Relaxed structures from a DFT study of B on C's site at the C core of the basal 90° Shockley partial in SiC (P63mc)

They can include metastable forms and reference structures, such as a clean host or a free molecule. Learned potentials proposed many of the starting structures, and made any amorphous part.

The defect in the dipole's cell (BC447Si448, charge -1), relaxed in r2SCAN:
896
Lattice="19.5304 -20.1947 -1.4829 17.7455 20.1947 1.5496 0 0 12.3107" pbc="T T T"
C 7.009 -2.987 -0.089
Si 5.327 -2.259 -0.106
C 19.099 -17.97 -0.037
Si 20.9 -17.346 -0.036
C 20.982 -15.45 -0.012
C 15.688 -15.425 -0.016
Si 17.463 -14.802 -0.01
Si 22.78 -14.828 -0.005
C 17.498 -12.908 0.012
C 22.814 -12.919 0.022
Si 15.737 -12.276 0.013
Si 21.043 -12.287 0.02
Si 26.388 -12.313 0.046
C 10.429 -10.418 0.024
C 15.735 -10.397 0.033
C 21.051 -10.389 0.04
Si 13.962 -9.779 0.033
Si 19.272 -9.76 0.041
Si 24.619 -9.746 0.049
C 8.648 -7.955 0.005
Si 10.42 -7.359 0.037
C 31.813 -5.315 0.026
Si 6.934 -4.854 -0.035
Si 28.179 -4.574 0.036
C 33.735 -2.811 -0.009
C 28.169 -2.6 0.001
Si 31.968 -2.15 -0.025
C 26.399 -10.391 0.052
C 13.94 -7.901 0.052
C 19.249 -7.863 0.061
C 24.615 -7.827 0.065
C 29.973 -7.821 0.052
Si 15.695 -7.258 0.061
Si 21.021 -7.23 0.067
Si 26.399 -7.176 0.066
C 10.413 -5.514 0.061
C 15.644 -5.375 0.086
C 20.967 -5.338 0.089
C 26.383 -5.254 0.081
Si 12.137 -4.818 0.085
Si 17.391 -4.727 0.092
Si 22.736 -4.692 0.096
C 12.084 -2.935 0.133
C 17.278 -2.835 0.116
C 22.62 -2.799 0.126
Si 15.48 -2.217 0.126
Si 20.792 -2.187 0.121
Si 26.225 -2.075 0.133
C 20.577 -0.304 0.14
Si 18.77 0.323 0.131
Si 10.319 -2.406 0.158
C 15.258 -0.334 0.154
Si 13.427 0.28 0.198
Si 24.047 0.369 0.197
C 25.841 -0.22 0.302
C 9.893 -0.579 0.456
C 8.308 -0.588 1.103
C 29.62 -0.195 1.302
C 4.434 -2.883 1.448
Si 7.892 -2.402 1.441
Si 2.714 -2.213 1.449
C 2.925 -0.32 1.411
Si 4.76 0.296 1.36
Si 31.411 0.386 1.423
C 4.908 2.187 1.445
Si 18.243 -17.333 1.505
C 23.653 -15.467 1.533
C 18.326 -15.441 1.525
Si 14.833 -14.777 1.526
Si 20.111 -14.812 1.53
C 14.856 -12.895 1.549
Si 7.767 -7.352 1.537
C 7.779 -5.5 1.52
C 30.998 -2.758 1.528
Si 34.67 -2.185 1.523
Si 29.209 -2.05 1.499
C 34.878 -0.291 1.486
Si 36.683 0.333 1.498
C 31.585 2.275 1.497
Si 6.768 2.777 1.45
Si 33.36 2.881 1.51
Si 28.166 3.02 1.525
C 6.813 4.703 1.509
C 28.179 4.867 1.54
Si 29.949 5.45 1.538
Si 10.43 10.44 1.544
C 15.8 12.31 1.53
C 21.099 12.281 1.533
Si 17.585 12.932 1.527
Si 22.871 12.886 1.534
Si 12.242 12.976 1.528
C 17.644 14.824 1.504
C 22.907 14.759 1.51
Si 14.1 15.486 1.502
Si 19.436 15.452 1.499
C 19.553 17.347 1.467
Si 17.811 17.996 1.468
C 20.15 -12.912 1.554
C 25.485 -12.933 1.582
Si 13.092 -12.273 1.55
Si 18.383 -12.283 1.555
Si 23.712 -12.292 1.568
C 13.088 -10.407 1.568
C 18.387 -10.393 1.575
C 23.723 -10.384 1.584
Si 11.313 -9.808 1.566
Si 16.613 -9.765 1.576
Si 21.942 -9.753 1.583
Si 27.291 -9.745 1.594
C 11.302 -7.948 1.577
C 16.587 -7.875 1.597
C 21.927 -7.848 1.602
C 27.296 -7.815 1.602
Si 13.053 -7.298 1.593
Si 18.351 -7.242 1.603
Si 23.706 -7.209 1.607
Si 29.08 -7.169 1.59
C 13.019 -5.425 1.62
C 18.294 -5.355 1.626
C 23.664 -5.309 1.628
C 29.092 -5.233 1.577
Si 9.543 -4.922 1.602
Si 14.751 -4.751 1.63
Si 20.052 -4.713 1.632
Si 30.924 -4.659 1.562
Si 25.445 -4.645 1.631
C 21.251 2.229 1.647
C 26.431 2.389 1.638
Si 17.703 2.837 1.642
Si 22.987 2.876 1.646
C 12.245 4.677 1.606
C 17.618 4.726 1.613
C 22.922 4.76 1.611
Si 8.627 5.287 1.557
Si 14.022 5.333 1.605
Si 19.38 5.365 1.608
Si 24.664 5.43 1.596
C 8.637 7.228 1.556
C 13.996 7.243 1.58
C 19.341 7.257 1.584
C 24.644 7.299 1.577
C 29.954 7.319 1.558
Si 12.206 7.868 1.57
Si 17.559 7.879 1.579
Si 22.869 7.893 1.579
Si 28.18 7.92 1.562
C 12.208 9.783 1.552
C 17.551 9.771 1.557
C 22.857 9.764 1.562
Si 15.777 10.408 1.551
Si 21.089 10.396 1.556
Si 26.397 10.378 1.565
C 9.561 -3.099 1.667
C 14.652 -2.86 1.662
C 19.934 -2.82 1.657
C 25.351 -2.745 1.669
Si 12.866 -2.258 1.681
Si 18.125 -2.201 1.657
Si 23.486 -2.157 1.67
C 17.922 -0.316 1.671
C 23.219 -0.279 1.722
Si 16.107 0.31 1.684
Si 21.418 0.338 1.683
C 10.545 2.091 1.666
C 15.943 2.203 1.652
Si 12.313 2.77 1.656
C 12.581 -0.378 1.764
Si 10.705 0.193 1.889
Si 26.623 0.544 1.883
Si 7.497 0.215 2.734
Si 28.832 0.548 2.805
C 5.619 -0.36 2.872
C 19.096 -17.969 3.043
Si 20.896 -17.345 3.043
Si 6.934 -4.854 3.044
C 7.01 -2.987 2.993
Si 5.335 -2.251 2.97
C 32.236 -0.263 2.976
Si 2.071 0.322 2.957
Si 34.035 0.349 3.02
C 7.683 2.109 2.995
C 2.228 2.214 2.986
C 34.202 2.239 3.046
C 29.008 2.394 3.042
Si 4.046 2.826 2.978
Si 30.767 2.943 3.043
Si 5.93 5.342 3.036
C 14.976 14.842 3.044
C 20.288 14.805 3.043
Si 22.07 15.421 3.04
Si 16.779 15.466 3.039
C 16.894 17.363 3.013
C 15.688 -15.425 3.062
C 20.98 -15.449 3.067
Si 17.462 -14.802 3.067
Si 22.776 -14.826 3.073
C 17.498 -12.907 3.09
C 22.812 -12.918 3.1
Si 15.736 -12.276 3.091
Si 21.041 -12.286 3.098
Si 26.388 -12.311 3.124
C 10.429 -10.418 3.101
C 15.735 -10.397 3.111
C 21.05 -10.389 3.118
C 26.4 -10.39 3.131
Si 13.962 -9.779 3.111
Si 19.272 -9.759 3.119
Si 24.619 -9.746 3.127
C 8.648 -7.955 3.083
C 13.94 -7.901 3.129
C 19.249 -7.862 3.139
C 24.615 -7.827 3.143
C 29.973 -7.822 3.13
Si 10.42 -7.359 3.116
Si 15.695 -7.258 3.139
Si 21.021 -7.23 3.145
Si 26.399 -7.176 3.144
C 10.413 -5.513 3.141
C 31.813 -5.315 3.104
Si 28.179 -4.574 3.114
C 33.735 -2.811 3.068
C 28.169 -2.6 3.079
Si 31.968 -2.149 3.053
Si 9.543 2.689 3.137
C 9.53 4.629 3.119
C 25.546 4.83 3.136
C 30.812 4.816 3.071
Si 11.32 5.296 3.132
Si 16.711 5.353 3.146
Si 22.031 5.381 3.146
Si 27.301 5.465 3.09
C 11.312 7.224 3.111
C 16.674 7.253 3.121
C 21.997 7.266 3.122
C 27.295 7.325 3.099
Si 9.53 7.866 3.094
Si 14.886 7.873 3.115
Si 20.22 7.883 3.119
Si 25.52 7.911 3.112
C 9.538 9.793 3.084
C 14.883 9.774 3.094
C 20.208 9.766 3.098
C 25.511 9.77 3.106
Si 13.105 10.418 3.088
Si 18.438 10.403 3.092
Si 23.738 10.384 3.098
C 13.127 12.331 3.07
C 18.458 12.298 3.069
C 23.739 12.256 3.078
Si 14.92 12.945 3.065
Si 20.234 12.918 3.067
C 15.644 -5.375 3.164
C 20.967 -5.338 3.167
C 26.383 -5.254 3.159
Si 12.137 -4.818 3.163
Si 17.391 -4.727 3.169
Si 22.736 -4.692 3.174
C 12.084 -2.935 3.211
C 17.277 -2.835 3.194
C 22.62 -2.799 3.204
Si 10.318 -2.406 3.232
Si 15.48 -2.218 3.203
Si 20.792 -2.187 3.198
Si 26.225 -2.075 3.21
C 15.258 -0.334 3.232
C 20.577 -0.304 3.218
Si 18.77 0.323 3.208
C 13.259 2.172 3.206
C 18.608 2.215 3.185
C 23.868 2.259 3.191
Si 15.024 2.818 3.188
Si 20.358 2.851 3.181
Si 25.57 2.969 3.175
C 14.94 4.711 3.151
C 20.278 4.737 3.152
Si 13.428 0.28 3.276
Si 24.047 0.369 3.274
C 25.841 -0.22 3.379
C 9.898 -0.575 3.529
C 8.307 -0.559 4.173
C 29.62 -0.194 4.379
Si 4.762 0.295 4.438
C 4.437 -2.877 4.523
Si 7.89 -2.389 4.516
Si 2.715 -2.212 4.526
C 2.929 -0.318 4.487
Si 31.411 0.386 4.501
C 4.933 2.186 4.508
Si 6.781 2.766 4.518
C 19.553 17.348 4.545
Si 17.811 17.996 4.546
C 18.003 19.891 4.52
Si 18.241 -17.333 4.582
C 23.654 -15.468 4.608
C 18.325 -15.44 4.603
Si 14.833 -14.777 4.604
Si 20.109 -14.811 4.608
C 14.856 -12.895 4.626
C 20.149 -12.911 4.632
Si 13.092 -12.272 4.628
Si 18.382 -12.282 4.633
Si 23.712 -12.294 4.645
C 13.088 -10.407 4.645
Si 11.313 -9.808 4.644
Si 7.767 -7.351 4.615
C 7.78 -5.498 4.598
Si 30.924 -4.659 4.64
C 30.998 -2.758 4.606
Si 34.67 -2.185 4.601
Si 29.208 -2.05 4.577
C 34.877 -0.291 4.564
Si 36.682 0.334 4.576
C 31.584 2.275 4.574
Si 33.359 2.882 4.587
Si 28.166 3.02 4.602
C 6.818 4.681 4.574
C 28.179 4.867 4.618
Si 8.626 5.286 4.638
Si 29.949 5.45 4.615
C 8.636 7.223 4.633
C 29.954 7.319 4.636
Si 12.203 7.864 4.647
Si 28.18 7.92 4.64
C 12.207 9.78 4.629
C 17.552 9.771 4.635
C 22.857 9.764 4.64
Si 10.43 10.439 4.622
Si 15.777 10.408 4.629
Si 21.089 10.396 4.633
Si 26.397 10.379 4.643
C 15.801 12.31 4.607
C 21.1 12.281 4.611
Si 17.585 12.932 4.604
Si 22.872 12.886 4.612
Si 12.242 12.976 4.606
C 17.644 14.824 4.582
C 22.908 14.759 4.588
Si 14.099 15.486 4.579
Si 19.436 15.452 4.577
C 25.487 -12.94 4.654
C 18.387 -10.393 4.653
C 23.724 -10.386 4.661
Si 16.613 -9.764 4.654
Si 21.942 -9.754 4.661
Si 27.292 -9.744 4.672
C 11.302 -7.948 4.655
C 16.587 -7.875 4.674
C 21.927 -7.849 4.68
C 27.296 -7.814 4.679
Si 13.053 -7.297 4.67
Si 18.351 -7.242 4.681
Si 23.706 -7.208 4.685
Si 29.08 -7.169 4.667
C 13.019 -5.425 4.697
C 18.294 -5.355 4.704
C 23.664 -5.309 4.706
C 29.092 -5.233 4.654
Si 9.542 -4.917 4.679
Si 14.751 -4.751 4.707
Si 20.052 -4.713 4.71
Si 25.445 -4.645 4.709
C 9.558 -3.089 4.743
C 14.652 -2.859 4.74
C 19.934 -2.82 4.734
C 25.351 -2.745 4.747
Si 18.125 -2.201 4.734
Si 23.486 -2.157 4.747
C 17.922 -0.316 4.749
C 10.513 2.086 4.73
C 15.945 2.202 4.731
C 21.251 2.229 4.725
C 26.431 2.389 4.716
Si 12.304 2.768 4.727
Si 17.704 2.837 4.72
Si 22.988 2.876 4.724
C 12.239 4.673 4.683
C 17.618 4.726 4.69
C 22.923 4.76 4.689
Si 14.02 5.331 4.682
Si 19.381 5.365 4.686
Si 24.664 5.43 4.674
C 13.993 7.24 4.657
C 19.341 7.257 4.661
C 24.644 7.299 4.655
Si 17.559 7.879 4.657
Si 22.87 7.893 4.657
Si 12.866 -2.259 4.759
C 12.579 -0.377 4.842
C 23.219 -0.279 4.799
Si 16.107 0.309 4.761
Si 21.419 0.338 4.761
Si 10.702 0.187 4.969
Si 26.623 0.544 4.961
Si 7.494 0.21 5.82
Si 28.832 0.548 5.883
Si 5.334 -2.252 6.049
C 5.619 -0.36 5.951
Si 2.074 0.322 6.034
C 7.683 2.108 6.045
C 19.097 -17.969 6.117
Si 20.896 -17.345 6.117
C 15.688 -15.425 6.14
C 20.98 -15.449 6.142
Si 17.462 -14.802 6.146
Si 6.935 -4.852 6.121
C 7.011 -2.981 6.069
C 33.735 -2.811 6.146
Si 31.967 -2.149 6.131
C 32.235 -0.263 6.053
Si 34.035 0.349 6.098
C 2.235 2.214 6.058
C 34.201 2.239 6.124
C 29.008 2.394 6.119
Si 4.055 2.826 6.053
Si 30.767 2.943 6.121
C 30.812 4.816 6.149
Si 5.931 5.334 6.112
C 13.127 12.33 6.147
C 18.458 12.299 6.147
Si 14.92 12.945 6.143
Si 20.235 12.919 6.145
C 14.976 14.842 6.122
C 20.289 14.806 6.121
Si 22.071 15.423 6.117
Si 16.779 15.466 6.117
C 16.894 17.363 6.09
Si 22.776 -14.826 6.151
C 17.498 -12.907 6.168
C 22.812 -12.918 6.176
Si 15.736 -12.276 6.169
Si 21.041 -12.286 6.175
Si 26.388 -12.31 6.2
C 10.429 -10.418 6.179
C 15.735 -10.397 6.188
C 21.05 -10.389 6.195
C 26.4 -10.39 6.206
Si 13.962 -9.779 6.188
Si 19.272 -9.759 6.196
Si 24.619 -9.746 6.205
C 8.648 -7.955 6.16
C 13.941 -7.901 6.207
C 19.249 -7.862 6.216
C 24.615 -7.827 6.22
C 29.973 -7.822 6.207
Si 10.42 -7.357 6.193
Si 15.695 -7.258 6.216
Si 21.021 -7.23 6.222
Si 26.399 -7.176 6.222
C 10.412 -5.51 6.217
C 15.644 -5.375 6.241
C 20.967 -5.338 6.244
C 26.383 -5.254 6.236
C 31.813 -5.315 6.182
Si 12.138 -4.818 6.24
Si 17.391 -4.727 6.247
Si 28.179 -4.574 6.191
C 28.169 -2.6 6.156
Si 9.543 2.69 6.22
C 9.528 4.628 6.198
C 14.938 4.71 6.228
C 20.278 4.737 6.229
C 25.546 4.83 6.214
Si 11.319 5.294 6.212
Si 16.71 5.353 6.223
Si 22.032 5.381 6.223
Si 27.301 5.465 6.168
C 11.311 7.222 6.189
C 16.673 7.252 6.199
C 21.997 7.266 6.2
C 27.295 7.325 6.177
Si 9.529 7.865 6.173
Si 14.884 7.872 6.193
Si 20.221 7.883 6.197
Si 25.52 7.911 6.19
C 9.537 9.792 6.161
C 14.883 9.773 6.171
C 20.208 9.766 6.176
C 25.511 9.77 6.183
Si 13.105 10.417 6.165
Si 18.439 10.404 6.17
Si 23.738 10.385 6.176
C 23.74 12.256 6.156
Si 22.736 -4.692 6.251
C 12.084 -2.935 6.288
C 17.277 -2.835 6.272
C 22.62 -2.798 6.282
Si 10.319 -2.406 6.312
Si 15.48 -2.218 6.281
Si 20.792 -2.187 6.276
Si 26.225 -2.075 6.288
C 15.257 -0.333 6.309
C 20.577 -0.304 6.296
Si 18.77 0.323 6.286
C 13.249 2.171 6.279
C 18.61 2.215 6.262
C 23.868 2.259 6.269
Si 15.02 2.817 6.263
Si 20.359 2.851 6.259
Si 25.57 2.969 6.253
Si 13.426 0.279 6.355
Si 24.047 0.369 6.352
C 25.841 -0.22 6.457
C 9.899 -0.575 6.606
C 8.31 -0.56 7.249
C 29.62 -0.194 7.457
Si 4.761 0.295 7.52
C 4.436 -2.877 7.6
Si 7.889 -2.39 7.596
Si 2.714 -2.212 7.604
C 2.929 -0.318 7.564
C 34.877 -0.291 7.641
Si 31.411 0.386 7.579
C 4.933 2.185 7.582
Si 6.781 2.766 7.589
C 6.818 4.681 7.647
C 19.553 17.349 7.622
Si 17.811 17.996 7.623
C 18.004 19.892 7.596
Si 18.243 -17.333 7.66
C 23.653 -15.467 7.682
C 18.326 -15.441 7.681
Si 14.833 -14.777 7.682
Si 20.111 -14.812 7.686
C 14.856 -12.895 7.704
C 20.15 -12.912 7.71
C 25.484 -12.931 7.726
Si 13.092 -12.272 7.706
Si 18.383 -12.283 7.711
Si 23.712 -12.291 7.721
C 13.088 -10.407 7.723
C 18.387 -10.393 7.731
C 23.723 -10.384 7.739
Si 11.313 -9.807 7.721
Si 16.613 -9.765 7.731
Si 21.941 -9.753 7.739
Si 27.291 -9.745 7.75
C 11.302 -7.947 7.732
Si 7.767 -7.352 7.692
Si 13.053 -7.298 7.748
Si 29.08 -7.169 7.745
C 7.78 -5.499 7.674
C 29.092 -5.233 7.732
Si 30.924 -4.659 7.718
C 30.998 -2.758 7.683
Si 34.67 -2.185 7.678
Si 29.208 -2.05 7.655
Si 36.682 0.334 7.653
C 31.584 2.275 7.652
Si 33.359 2.882 7.665
Si 28.166 3.02 7.68
C 28.179 4.867 7.696
Si 8.625 5.285 7.72
Si 29.949 5.45 7.693
C 8.635 7.223 7.711
C 13.993 7.24 7.735
C 19.341 7.257 7.739
C 24.644 7.299 7.733
C 29.954 7.319 7.714
Si 12.203 7.864 7.726
Si 17.559 7.879 7.734
Si 22.87 7.893 7.735
Si 28.18 7.92 7.718
C 12.207 9.78 7.706
C 17.552 9.771 7.712
C 22.857 9.764 7.717
Si 10.43 10.439 7.699
Si 15.777 10.408 7.706
Si 21.089 10.396 7.711
Si 26.397 10.379 7.721
C 15.801 12.31 7.685
C 21.1 12.282 7.688
Si 17.585 12.932 7.682
Si 22.872 12.887 7.689
Si 12.242 12.976 7.683
C 17.644 14.824 7.659
C 22.908 14.761 7.665
Si 14.099 15.486 7.657
Si 19.436 15.453 7.654
C 16.587 -7.875 7.752
C 21.926 -7.848 7.758
C 27.296 -7.815 7.757
Si 18.351 -7.242 7.758
Si 23.706 -7.209 7.763
C 13.019 -5.426 7.775
C 18.294 -5.355 7.781
C 23.664 -5.309 7.784
Si 9.541 -4.917 7.758
Si 14.751 -4.751 7.785
Si 20.052 -4.713 7.788
Si 25.445 -4.645 7.787
C 9.558 -3.088 7.822
C 14.652 -2.86 7.817
C 19.934 -2.82 7.812
C 25.351 -2.745 7.824
Si 12.866 -2.259 7.838
Si 18.125 -2.201 7.812
Si 23.486 -2.157 7.825
C 17.922 -0.316 7.826
Si 16.107 0.309 7.839
Si 21.419 0.338 7.839
C 10.512 2.085 7.807
C 15.945 2.202 7.805
C 21.251 2.229 7.803
C 26.431 2.389 7.794
Si 12.303 2.767 7.806
Si 17.704 2.837 7.796
Si 22.988 2.876 7.802
C 12.239 4.673 7.761
C 17.618 4.726 7.767
C 22.923 4.76 7.766
Si 14.02 5.33 7.76
Si 19.381 5.365 7.763
Si 24.664 5.43 7.752
C 12.579 -0.378 7.92
C 23.219 -0.279 7.877
Si 10.701 0.185 8.05
Si 26.623 0.544 8.039
Si 7.496 0.211 8.903
C 5.618 -0.362 9.03
Si 28.832 0.548 8.961
C 7.006 -2.992 9.143
Si 5.333 -2.254 9.128
C 32.236 -0.263 9.131
Si 2.072 0.322 9.112
C 7.683 2.106 9.094
C 2.229 2.214 9.13
Si 4.048 2.826 9.129
C 19.099 -17.97 9.196
Si 20.9 -17.347 9.196
C 20.982 -15.45 9.221
C 15.688 -15.425 9.217
Si 17.463 -14.802 9.223
Si 22.78 -14.828 9.229
C 17.498 -12.908 9.245
Si 15.737 -12.276 9.246
C 8.648 -7.955 9.237
Si 6.932 -4.857 9.197
C 33.735 -2.811 9.223
C 28.169 -2.6 9.234
Si 31.968 -2.149 9.208
Si 34.035 0.349 9.175
C 34.202 2.239 9.201
C 29.008 2.394 9.197
Si 30.767 2.943 9.199
C 30.812 4.816 9.227
Si 5.929 5.343 9.187
Si 27.301 5.465 9.246
C 9.538 9.793 9.238
C 14.883 9.774 9.248
Si 13.105 10.418 9.242
Si 18.439 10.404 9.247
C 13.127 12.331 9.224
C 18.458 12.299 9.224
C 23.739 12.256 9.233
Si 14.92 12.945 9.22
Si 20.235 12.918 9.223
C 14.976 14.842 9.199
C 20.289 14.806 9.198
Si 22.071 15.423 9.195
Si 16.779 15.466 9.194
C 16.894 17.363 9.167
C 22.814 -12.918 9.255
Si 21.043 -12.287 9.253
Si 26.388 -12.314 9.278
C 10.429 -10.418 9.256
C 15.735 -10.397 9.266
C 21.051 -10.389 9.273
C 26.399 -10.391 9.285
Si 13.962 -9.779 9.266
Si 19.272 -9.76 9.274
Si 24.619 -9.746 9.283
C 13.941 -7.901 9.284
C 19.249 -7.863 9.294
C 24.615 -7.827 9.298
C 29.973 -7.822 9.284
Si 10.42 -7.358 9.27
Si 15.695 -7.258 9.294
Si 21.021 -7.23 9.3
Si 26.399 -7.176 9.3
C 10.413 -5.511 9.294
C 15.644 -5.375 9.319
C 20.967 -5.338 9.322
C 26.383 -5.254 9.314
C 31.813 -5.315 9.259
Si 12.138 -4.819 9.318
Si 17.391 -4.727 9.325
Si 22.736 -4.692 9.329
Si 28.179 -4.575 9.269
C 17.278 -2.835 9.349
C 18.608 2.215 9.34
C 23.868 2.259 9.347
Si 9.54 2.687 9.306
Si 15.025 2.818 9.338
Si 20.358 2.851 9.336
Si 25.57 2.969 9.331
C 9.528 4.627 9.277
C 14.941 4.711 9.304
C 20.278 4.737 9.307
C 25.546 4.83 9.291
Si 11.319 5.294 9.292
Si 16.711 5.354 9.301
Si 22.031 5.381 9.301
C 11.312 7.223 9.267
C 16.674 7.253 9.276
C 21.997 7.266 9.277
C 27.295 7.325 9.255
Si 9.53 7.866 9.252
Si 14.886 7.873 9.27
Si 20.22 7.883 9.274
Si 25.52 7.911 9.268
C 20.208 9.766 9.253
C 25.511 9.77 9.261
Si 23.738 10.384 9.253
C 12.087 -2.937 9.366
C 22.62 -2.799 9.359
Si 10.323 -2.407 9.391
Si 15.48 -2.218 9.359
Si 20.792 -2.187 9.354
Si 26.225 -2.075 9.366
C 15.258 -0.334 9.386
C 20.577 -0.304 9.373
Si 13.427 0.28 9.433
Si 18.77 0.323 9.364
Si 24.047 0.369 9.43
C 13.26 2.172 9.351
C 25.841 -0.22 9.535
C 9.903 -0.58 9.683
C 8.315 -0.592 10.308
C 29.62 -0.195 10.535
C 2.925 -0.32 10.64
Si 4.759 0.296 10.6
C 4.911 2.185 10.648
Si 18.244 -17.333 10.737
C 4.433 -2.884 10.676
Si 7.89 -2.398 10.665
Si 2.713 -2.213 10.681
Si 29.209 -2.051 10.732
C 34.878 -0.291 10.719
Si 36.683 0.333 10.731
Si 31.411 0.386 10.656
C 31.585 2.275 10.73
Si 6.77 2.775 10.658
Si 33.36 2.881 10.743
C 6.809 4.707 10.709
C 17.644 14.824 10.737
C 22.906 14.757 10.742
Si 14.1 15.486 10.735
Si 19.435 15.452 10.732
C 19.552 17.348 10.699
Si 17.811 17.996 10.7
C 18.003 19.891 10.673
C 23.657 -15.469 10.763
C 18.327 -15.441 10.758
Si 14.833 -14.777 10.76
Si 20.112 -14.813 10.764
C 14.856 -12.895 10.782
C 20.15 -12.912 10.787
C 25.487 -12.938 10.81
Si 13.092 -12.273 10.783
Si 18.384 -12.283 10.788
Si 23.714 -12.294 10.8
C 13.088 -10.407 10.801
C 18.387 -10.394 10.808
C 23.724 -10.385 10.817
Si 11.313 -9.808 10.798
Si 16.613 -9.765 10.809
Si 21.942 -9.754 10.816
Si 27.291 -9.746 10.827
C 11.302 -7.948 10.809
C 16.587 -7.875 10.83
C 21.927 -7.849 10.835
C 27.296 -7.815 10.835
Si 7.767 -7.352 10.77
Si 13.053 -7.298 10.826
Si 18.351 -7.242 10.836
Si 23.706 -7.209 10.841
Si 29.08 -7.169 10.823
C 7.779 -5.5 10.752
C 29.092 -5.233 10.81
Si 9.542 -4.92 10.835
Si 30.924 -4.659 10.795
C 30.998 -2.758 10.761
Si 34.67 -2.185 10.756
Si 28.166 3.02 10.758
C 12.246 4.677 10.838
C 17.618 4.726 10.845
C 22.922 4.76 10.844
C 28.179 4.867 10.773
Si 8.624 5.285 10.8
Si 14.023 5.333 10.837
Si 19.38 5.365 10.841
Si 24.664 5.43 10.829
Si 29.949 5.45 10.771
C 8.637 7.226 10.788
C 13.996 7.243 10.812
C 19.341 7.257 10.816
C 24.644 7.299 10.81
C 29.954 7.319 10.791
Si 12.206 7.868 10.803
Si 17.56 7.88 10.812
Si 22.869 7.893 10.812
Si 28.18 7.92 10.795
C 12.208 9.783 10.783
C 17.551 9.771 10.79
C 22.857 9.764 10.795
Si 10.43 10.44 10.777
Si 15.777 10.408 10.784
Si 21.089 10.396 10.789
Si 26.397 10.379 10.798
C 15.8 12.31 10.762
C 21.099 12.28 10.766
Si 17.585 12.932 10.759
Si 22.871 12.885 10.767
Si 12.242 12.976 10.761
C 13.019 -5.426 10.853
C 18.294 -5.355 10.859
C 23.664 -5.309 10.861
Si 14.751 -4.751 10.863
Si 20.052 -4.713 10.865
Si 25.445 -4.645 10.864
C 9.56 -3.094 10.9
C 14.652 -2.86 10.896
C 19.934 -2.82 10.89
C 25.351 -2.745 10.902
Si 12.867 -2.258 10.915
Si 18.125 -2.201 10.89
Si 23.486 -2.157 10.903
C 17.922 -0.316 10.904
Si 16.107 0.31 10.917
Si 21.418 0.338 10.916
C 10.549 2.09 10.872
C 15.943 2.203 10.884
C 21.251 2.229 10.88
C 26.431 2.389 10.872
Si 12.315 2.77 10.876
Si 17.703 2.837 10.874
Si 22.987 2.876 10.879
C 12.58 -0.378 10.998
C 23.219 -0.279 10.955
Si 10.698 0.195 11.125
Si 26.623 0.544 11.116
Si 7.485 0.19 11.974
Si 28.832 0.548 12.038
C 5.6 -0.385 12.108
C 32.236 -0.263 12.209
Si 2.073 0.321 12.19
B 7.705 2.107 12.201
C 2.234 2.213 12.213
Si 4.058 2.822 12.209
C 16.894 17.363 12.245
Si 34.036 0.349 12.253
C 34.203 2.239 12.279
C 29.008 2.394 12.275
Si 30.767 2.943 12.276
C 30.812 4.816 12.304
Si 5.936 5.332 12.266
Si 27.301 5.465 12.323
C 11.319 7.233 12.344
C 27.295 7.325 12.332
Si 9.532 7.866 12.328
Si 14.886 7.874 12.348
Si 25.52 7.911 12.345
C 9.538 9.794 12.316
C 14.883 9.774 12.326
C 20.208 9.766 12.331
C 25.511 9.77 12.338
Si 13.105 10.418 12.32
Si 18.438 10.403 12.325
Si 23.738 10.384 12.331
C 13.127 12.331 12.302
C 18.457 12.298 12.302
C 23.739 12.255 12.311
Si 14.92 12.945 12.298
Si 20.234 12.917 12.3
C 14.976 14.842 12.277
C 20.288 14.804 12.276
Si 22.07 15.42 12.271
Si 16.779 15.466 12.272
C 13.255 2.173 12.435
C 18.608 2.215 12.418
C 23.867 2.259 12.424
Si 9.571 2.702 12.377
Si 15.022 2.818 12.419
Si 20.358 2.851 12.414
Si 25.57 2.969 12.408
C 9.553 4.656 12.354
C 14.94 4.712 12.383
C 20.278 4.737 12.385
C 25.546 4.83 12.369
Si 11.325 5.308 12.367
Si 16.711 5.354 12.379
Si 22.031 5.381 12.379
C 16.674 7.253 12.354
C 21.997 7.266 12.355
Si 20.22 7.883 12.352
C 18.003 19.891 13.752
